Relaxed point defects in MgZnTe2 (P-4m2)

Each is one defect in a periodic cell, named by the atoms that it adds and removes. Nearby atoms may have rearranged, and its site needn't be the most stable one. Unless it was free, the lattice is the bulk crystal's, which may come from another functional.

Au in place of one Mg atom (AuMg11Te24Zn12, charge +1, atomic moments summing to 1.3 μB), loosely relaxed in r2SCAN+rVV10:
48
Lattice="-4.4091 -8.8182 -6.3188 4.4091 -8.8182 6.3188 -8.8182 4.4091 6.3188" pbc="T T T"
Zn -6.637 -6.626 -3.105
Te -2.191 -13.223 -1.664
Te -2.235 -4.404 -1.669
Te -6.608 -8.817 -1.637
Te -2.19 -8.816 -1.615
Te -6.666 -4.411 -1.647
Au -0.014 -17.613 0.007
Mg -4.39 -13.218 0.016
Mg -8.83 -8.806 0.003
Mg -4.407 -8.827 0.045
Mg -8.891 -4.42 0.043
Mg -4.439 -4.418 0.023
Te 0.008 -15.501 1.736
Te 0.008 -11.055 1.681
Te -4.388 -11.037 1.713
Te -8.809 -6.624 1.694
Te -4.388 -6.615 1.698
Te 0.031 -6.565 1.672
Te -8.817 -2.204 1.681
Te -4.395 -2.205 1.68
Te 0.02 -2.117 1.72
Zn -6.619 -11.009 3.153
Zn -2.182 -11.028 3.188
Zn -10.974 -6.578 3.204
Zn -6.593 -6.622 3.173
Zn -2.171 -6.603 3.162
Zn -10.984 -2.229 3.203
Zn -6.605 -2.216 3.165
Zn -2.215 -2.177 3.191
Te -6.695 -13.247 4.61
Te -2.103 -8.811 4.644
Te 2.295 -8.814 4.585
Te -6.6 -4.413 4.646
Te -2.164 -4.397 4.637
Te -6.615 -0.001 4.643
Te -6.571 -8.832 4.658
Mg -8.784 -8.872 6.305
Mg -4.338 -8.841 6.301
Mg -8.781 -4.403 6.339
Mg -4.382 -4.405 6.294
Mg -8.822 0.071 6.291
Mg 0.096 -8.814 6.356
Te -4.399 -6.623 7.95
Te 0.014 -6.602 8.007
Te -4.382 -2.201 7.969
Zn -2.226 -6.654 9.444
Zn -6.581 -6.648 9.44
Zn -6.564 -2.155 9.442

Au in place of one Mg atom (AuMg11Te24Zn12, charge +3), relaxed in r2SCAN+rVV10:
48
Lattice="-4.4091 -8.8182 -6.3188 4.4091 -8.8182 6.3188 -8.8182 4.4091 6.3188" pbc="T T T"
Zn -6.695 -6.66 -3.096
Te -2.22 -13.232 -1.679
Te -6.701 -4.437 -1.667
Te -2.284 -4.43 -1.686
Te -6.631 -8.826 -1.637
Te -2.226 -8.83 -1.604
Mg -4.423 -13.2 0.01
Mg -4.484 -4.439 0.032
Mg -4.444 -8.842 0.066
Mg -8.917 -4.43 0.057
Te -0.019 -15.563 1.725
Te -0.012 -11.082 1.685
Te -4.409 -11.048 1.737
Te -8.823 -6.635 1.709
Te -4.404 -6.627 1.697
Te 0.02 -6.565 1.666
Te -8.839 -2.204 1.678
Te -4.429 -2.205 1.652
Te -0.02 -2.087 1.725
Zn -6.647 -10.956 3.139
Zn -2.186 -6.603 3.142
Zn -2.199 -11.051 3.196
Zn -10.971 -6.569 3.207
Zn -6.59 -6.608 3.177
Zn -10.977 -2.268 3.208
Zn -6.623 -2.217 3.165
Zn -2.294 -2.163 3.2
Te -6.757 -13.23 4.607
Te -2.083 -8.815 4.607
Te 2.318 -8.828 4.559
Te -6.62 -4.408 4.639
Te -2.174 -4.395 4.599
Te -6.638 0.009 4.626
Te -6.566 -8.82 4.668
Mg -8.798 -8.893 6.274
Mg -4.309 -8.844 6.293
Au 4.371 -8.826 6.314
Mg -8.796 -4.42 6.324
Mg -4.392 -4.397 6.261
Mg -4.453 0.022 6.313
Mg -8.853 0.072 6.257
Mg 0.099 -8.804 6.362
Te -4.411 -6.61 7.94
Te -0.013 -6.588 7.994
Te -4.388 -2.202 7.964
Zn -6.586 -6.712 9.401
Zn -2.254 -6.66 9.425
Zn -6.569 -2.137 9.399

Au in place of one Mg atom (AuMg11Te24Zn12, charge -1), relaxed in r2SCAN+rVV10:
48
Lattice="-4.4091 -8.8182 -6.3188 4.4091 -8.8182 6.3188 -8.8182 4.4091 6.3188" pbc="T T T"
Zn -2.234 -11.028 -3.156
Zn -6.543 -6.602 -3.17
Zn -2.227 -6.593 -3.16
Te -2.179 -13.238 -1.666
Te -6.604 -8.814 -1.664
Te -2.187 -8.81 -1.666
Te -6.602 -4.402 -1.653
Te -2.185 -4.392 -1.657
Mg 0.018 -13.269 0.028
Mg -4.381 -13.242 0.006
Mg -8.808 -8.817 0.01
Mg -4.395 -8.815 -0.002
Mg 0.006 -8.819 0.014
Mg -8.834 -4.407 -0.003
Mg -4.39 -4.394 0.009
Mg 0.014 -4.365 0.03
Te 0.026 -15.46 1.671
Te -4.389 -11.022 1.668
Te 0.015 -11.032 1.672
Te -8.818 -6.61 1.685
Te -4.401 -6.61 1.68
Te 0.007 -6.604 1.667
Te -8.813 -2.204 1.684
Te -4.387 -2.201 1.694
Te 0.019 -2.172 1.672
Zn -6.586 -11.07 3.185
Zn -2.186 -11.03 3.161
Zn 2.218 -10.987 3.191
Zn -6.613 -6.624 3.167
Zn -2.187 -6.621 3.164
Zn 2.211 -6.647 3.186
Zn -6.605 -2.195 3.162
Zn -2.141 -2.206 3.152
Te -6.601 -8.829 4.65
Te -6.616 -13.228 4.668
Te -2.194 -8.824 4.656
Te 2.213 -8.816 4.655
Te -6.603 -4.409 4.653
Te -2.191 -4.418 4.659
Te -6.605 0.007 4.654
Mg -4.402 -8.816 6.331
Mg 0.038 -8.817 6.323
Mg -4.396 -4.411 6.337
Te -4.389 -6.616 8.007
Te 0.034 -6.617 8.006
Te -4.394 -2.203 8.004
Zn -2.169 -6.572 9.506
Au -4.421 -4.409 12.613

Au in place of one Mg atom (AuMg11Te24Zn12, atomic moments summing to 0.7 μB), loosely relaxed in r2SCAN+rVV10:
48
Lattice="-4.4091 -8.8182 -6.3188 4.4091 -8.8182 6.3188 -8.8182 4.4091 6.3188" pbc="T T T"
Zn -2.232 -10.994 -3.163
Zn -6.583 -6.653 -3.173
Te -2.211 -13.245 -1.702
Te -6.614 -4.432 -1.689
Te -2.221 -4.414 -1.67
Te -6.632 -8.822 -1.646
Te -2.196 -8.818 -1.644
Mg -4.414 -8.807 0.006
Mg 0.011 -8.831 0.017
Mg -8.844 -4.39 -0.018
Mg -4.428 -4.406 0.009
Mg -0.016 -4.345 -0.001
Te -0.004 -11.093 1.631
Te 0.056 -15.522 1.688
Te -4.385 -11.023 1.652
Te -8.845 -6.586 1.671
Te -4.411 -6.609 1.683
Te 0.015 -6.594 1.669
Te -8.814 -2.191 1.663
Te -4.428 -2.202 1.685
Te -0.064 -2.131 1.716
Zn -6.593 -10.998 3.119
Zn -2.187 -11.047 3.147
Zn -6.632 -6.593 3.151
Zn -2.191 -6.628 3.155
Zn -10.991 -2.217 3.178
Zn -6.632 -2.177 3.168
Zn -2.248 -2.211 3.2
Te -6.635 -13.151 4.638
Te 2.224 -8.883 4.622
Te -6.595 -8.805 4.624
Te -2.166 -8.839 4.63
Te -6.619 -4.392 4.645
Te -6.635 0.047 4.641
Te -2.201 -4.43 4.652
Mg -8.806 -8.911 6.272
Mg -4.382 -8.811 6.297
Mg 0.042 -8.824 6.321
Mg -4.412 -4.404 6.315
Mg 0.013 -4.419 6.316
Mg -4.44 0.027 6.326
Te -4.404 -6.612 7.976
Te 0.012 -6.614 7.997
Te -4.402 -2.193 7.974
Zn -6.626 -6.649 9.439
Zn -2.215 -6.543 9.486
Zn -6.583 -2.252 9.481
Au -4.417 -4.432 12.608

Au in place of one Mg atom (AuMg11Te24Zn12, charge +2, atomic moments summing to 0.6 μB), loosely relaxed in r2SCAN+rVV10:
48
Lattice="-4.4091 -8.8182 -6.3188 4.4091 -8.8182 6.3188 -8.8182 4.4091 6.3188" pbc="T T T"
Zn -6.682 -6.615 -3.081
Te -2.191 -13.211 -1.66
Te -2.261 -4.398 -1.685
Te -6.606 -8.808 -1.635
Te -2.193 -8.812 -1.595
Te -6.68 -4.402 -1.646
Au -0.014 -17.62 0.009
Mg -4.399 -13.204 0.018
Mg -4.453 -4.43 0.031
Mg -4.418 -8.842 0.067
Mg -8.894 -4.44 0.058
Te -0.041 -15.534 1.747
Te -4.402 -11.049 1.741
Te -0.001 -11.045 1.702
Te -8.782 -6.648 1.706
Te -4.385 -6.624 1.702
Te 0.03 -6.539 1.661
Te -8.828 -2.217 1.688
Te -4.387 -2.202 1.66
Te 0.072 -2.09 1.725
Zn -6.637 -11.02 3.172
Zn -2.195 -11.01 3.206
Zn -10.92 -6.561 3.221
Zn -6.572 -6.648 3.19
Zn -2.17 -6.579 3.151
Zn -10.99 -2.246 3.203
Zn -6.599 -2.242 3.151
Zn -2.217 -2.134 3.17
Te -6.712 -13.308 4.623
Te -2.097 -8.785 4.634
Te 2.309 -8.77 4.586
Te -6.593 -4.428 4.642
Te -2.145 -4.368 4.605
Te -6.61 -0.025 4.631
Te -6.566 -8.858 4.684
Mg -8.827 0.085 6.25
Mg -8.784 -8.87 6.309
Mg -4.322 -8.852 6.309
Mg -8.768 -4.397 6.331
Mg -4.365 -4.4 6.269
Mg -4.422 -0.001 6.318
Mg 0.093 -8.804 6.352
Te -4.4 -6.615 7.946
Te 0.006 -6.596 7.996
Te -4.379 -2.214 7.98
Zn -2.225 -6.699 9.417
Zn -6.57 -6.643 9.428
Zn -6.572 -2.114 9.411
